Relaxed surfaces of IrNaSe2 (P63/mmc)

Miller indices refer to the conventional cell with roughly a = 3.8 Å, c = 13.1 Å. A slab's termination, or an adsorbate's site, needn't be the most stable one. Unless it was free, the lattice is the bulk crystal's, which may come from another functional.

A (0001) slab (4 Ir, 4 Na and 8 Se atoms), relaxed in r2SCAN+rVV10:
16
Lattice="3.7866 0 0 0 6.5585 0 0 0 28.1003" pbc="T T F"
Na 0 0.009 7.758
Se 1.893 1.104 9.502
Se 0 4.355 9.466
Ir 1.893 3.291 10.707
Ir 0 6.544 10.739
Se 0 2.203 11.978
Se 1.893 5.448 11.962
Na 0 0 14.046
Na 1.893 3.279 14.054
Se 0 2.169 16.138
Se 1.893 5.482 16.123
Ir 0 0.012 17.393
Ir 1.893 3.264 17.361
Se 1.893 1.076 18.634
Se 0 4.384 18.598
Na 1.893 3.289 20.342

A (0001) slab (2 Ir, 2 Na and 4 Se atoms), relaxed in r2SCAN+rVV10 with the first 3 atoms held:
8
Lattice="3.7866 0 0 -1.8933 3.2793 0 0 0 26.0223" pbc="T T F"
Ir 0 0 10.73
Se 0 2.186 11.972
Na 0 0 14.05
Na 0 0 7.535
Se 1.893 1.093 9.485
Se 0 2.186 16.045
Ir 0 0 17.342
Se 1.893 1.093 18.533
